Relaxed structures: Cmcm CaAg(001) on Fm-3m CoSi2(111)

5 cells of CaAg(001) on 9 of CoSi2(111), with [010] along [10-1]; the film is strained by −0.1% and −2.0% in the plane and +0.9% along its normal. The learned potential PET-MAD placed the film on the substrate, for up to three pairs of terminations. DFT then relaxed up to 6 Å on each side of the interface, with the rest of the substrate held and the rest of the film rigid, and the same atoms of each slab alone.

The interface (25 Ag, 25 Ca, 36 Co and 72 Si atoms), relaxed in r2SCAN+rVV10:
158
Lattice="11.2598 0 0 -5.6299 9.7513 0 0 0 35.84" pbc="T T F"
Si -0.005 2.168 7.004
Si 3.748 2.168 7.004
Si 7.501 2.168 7.004
Si -1.882 5.418 7.004
Si 1.871 5.418 7.004
Si 5.625 5.418 7.004
Si -3.759 8.669 7.004
Si -0.005 8.669 7.004
Si 3.748 8.669 7.004
Co 1.872 3.248 7.621
Co 5.626 3.248 7.621
Co 9.379 3.248 7.621
Co -0.004 6.499 7.621
Co 3.749 6.499 7.621
Co 7.502 6.499 7.621
Co -1.881 9.749 7.621
Co 1.872 9.749 7.621
Co 5.626 9.749 7.621
Si 1.873 1.083 8.398
Si 5.626 1.083 8.398
Si 9.379 1.083 8.398
Si -0.004 4.333 8.398
Si 3.749 4.333 8.398
Si 7.503 4.333 8.398
Si -1.88 7.584 8.398
Si 1.873 7.584 8.398
Si 5.626 7.584 8.398
Si 3.75 0.002 9.922
Si 7.504 0.002 9.922
Si 11.257 0.002 9.922
Si 1.874 3.252 9.922
Si 5.627 3.252 9.922
Si 9.38 3.252 9.922
Si -0.003 6.502 9.922
Si 3.75 6.502 9.922
Si 7.504 6.502 9.922
Co 1.87 1.084 10.695
Co 5.623 1.084 10.695
Co 9.377 1.084 10.695
Co -0.007 4.334 10.695
Co 3.747 4.334 10.695
Co 7.5 4.334 10.695
Co -1.883 7.585 10.695
Co 1.87 7.585 10.695
Co 5.623 7.585 10.695
Si -0.003 2.168 11.462
Si 3.75 2.168 11.462
Si 7.503 2.168 11.462
Si -1.88 5.418 11.462
Si 1.873 5.418 11.462
Si 5.626 5.418 11.462
Si -3.757 8.669 11.462
Si -0.004 8.669 11.462
Si 3.75 8.669 11.462
Si 1.88 1.077 12.994
Si 5.625 1.082 12.994
Si 9.372 1.083 12.996
Si -0.008 4.336 12.991
Si 3.756 4.333 12.993
Si 7.503 4.323 12.997
Si -1.881 7.588 13
Si 1.871 7.595 12.993
Si 5.627 7.575 12.997
Co -0.004 2.164 13.74
Co 1.873 5.429 13.737
Co 3.759 2.169 13.765
Co 7.491 2.16 13.771
Co -1.887 5.421 13.758
Co 5.636 5.405 13.769
Co -3.76 8.662 13.766
Co -0.003 8.676 13.767
Co 3.748 8.672 13.757
Si 0.001 0.004 14.51
Si 3.744 0.001 14.521
Si 9.381 3.243 14.489
Si 1.871 3.255 14.469
Si -0.003 6.503 14.501
Si 3.761 6.495 14.489
Si 7.5 6.496 14.536
Si 1.88 9.75 14.544
Si 5.634 3.243 14.556
Si 7.504 2.143 16.043
Si 0.006 2.16 16.007
Si 3.766 2.179 16.03
Si -1.884 5.415 16.016
Si 1.89 5.412 15.99
Si 5.649 5.372 16.037
Si -3.761 8.65 16.032
Si 0.003 8.675 16.025
Si 3.771 8.679 16.009
Co 0.015 0.005 16.841
Co 9.39 3.216 16.774
Co 1.871 3.276 16.771
Co 0.011 6.51 16.819
Co 3.793 6.467 16.784
Co -1.898 9.735 16.836
Co 5.642 3.235 16.929
Co 7.489 6.477 16.881
Co 1.891 9.735 16.904
Si 1.951 7.534 17.326
Si 5.583 1.04 17.415
Si 1.885 1.156 17.397
Si -0.025 4.344 17.357
Si -1.897 7.574 17.384
Si 5.596 7.607 17.404
Si 9.436 1.099 17.472
Si 3.714 4.313 17.501
Si 7.588 4.291 17.462
Ca 0.197 8.315 19.347
Ag 3.506 9.056 19.317
Ag 3.924 1.236 19.445
Ag -1.621 3.688 19.433
Ca 5.837 5.416 19.375
Ag 2.952 6.204 19.391
Ca 7.249 1.916 19.524
Ag -2.486 6.361 19.483
Ca -4.082 8.973 19.504
Ca 1.516 3.393 19.67
Ag 7.675 3.94 21.705
Ca 10.023 1.527 21.803
Ag 1.92 9.286 21.785
Ag 1.967 1.401 21.851
Ag 2.064 5.526 21.901
Ag -3.677 7.089 21.89
Ca 4.376 3.395 21.957
Ca -0.999 5.44 21.971
Ca 4.376 7.457 21.961
Ca -1.343 9.325 22.116
Ag 3.607 1.503 24.26
Ca 6.78 1.522 24.26
Ca 1.15 3.473 24.26
Ag 9.237 3.453 24.26
Ag 3.607 5.403 24.26
Ca 6.78 5.423 24.26
Ag -2.023 7.354 24.26
Ca 1.15 7.373 24.26
Ca -4.48 9.323 24.26
Ag 3.607 9.304 24.26
Ag 1.904 1.516 26.595
Ca 10.002 1.51 26.591
Ca 4.372 3.461 26.591
Ag 7.534 3.466 26.595
Ca -1.257 5.411 26.591
Ag 1.904 5.416 26.595
Ag -3.726 7.367 26.595
Ca 4.372 7.361 26.591
Ca -1.258 9.311 26.591
Ag 1.904 9.317 26.595
Ag 3.684 1.51 28.847
Ag -1.946 3.46 28.847
Ag 3.684 5.41 28.847
Ag -1.946 7.361 28.847
Ag 3.684 9.311 28.847
Ca 6.841 1.512 28.878
Ca 1.211 3.462 28.878
Ca 6.841 5.413 28.878
Ca 1.211 7.363 28.878
Ca -4.419 9.313 28.878

The strained slab of Cmcm CaAg(001) alone (25 Ag and 25 Ca atoms), relaxed in r2SCAN+rVV10:
50
Lattice="11.2598 0 0 -5.6299 9.7513 0 0 0 22.4" pbc="T T F"
Ca 6.894 1.528 6.543
Ca 1.255 3.476 6.545
Ca 6.882 5.425 6.546
Ca 1.262 7.375 6.543
Ca -4.362 9.325 6.543
Ag 3.721 1.537 6.604
Ag -1.912 3.485 6.606
Ag 3.717 5.417 6.606
Ag -1.909 7.354 6.605
Ag 3.723 9.325 6.604
Ag 1.951 1.523 8.841
Ag 7.58 3.474 8.842
Ag 1.95 5.424 8.842
Ag -3.679 7.373 8.841
Ag 1.95 9.325 8.84
Ca 10.039 1.523 8.869
Ca 4.41 3.473 8.874
Ca -1.22 5.423 8.876
Ca 4.409 7.374 8.87
Ca -1.221 9.323 8.864
Ag 3.64 1.514 11.205
Ca 6.813 1.534 11.206
Ag -1.99 3.465 11.205
Ca 1.183 3.484 11.206
Ag 3.64 5.415 11.205
Ca 6.813 5.434 11.206
Ag -1.99 7.365 11.205
Ca 1.183 7.385 11.206
Ca -4.447 9.335 11.206
Ag 3.64 9.315 11.205
Ag 1.937 1.528 13.54
Ca 10.035 1.522 13.537
Ca 4.405 3.472 13.537
Ag 7.566 3.478 13.54
Ca -1.225 5.422 13.537
Ag 1.937 5.428 13.54
Ag -3.693 7.378 13.54
Ca 4.405 7.373 13.537
Ca -1.225 9.323 13.537
Ag 1.937 9.329 13.54
Ag 3.717 1.522 15.793
Ca 6.874 1.524 15.824
Ag -1.913 3.472 15.793
Ca 1.244 3.474 15.824
Ag 3.717 5.422 15.793
Ca 6.874 5.424 15.824
Ag -1.913 7.372 15.793
Ca 1.244 7.375 15.824
Ca -4.386 9.325 15.824
Ag 3.717 9.323 15.793
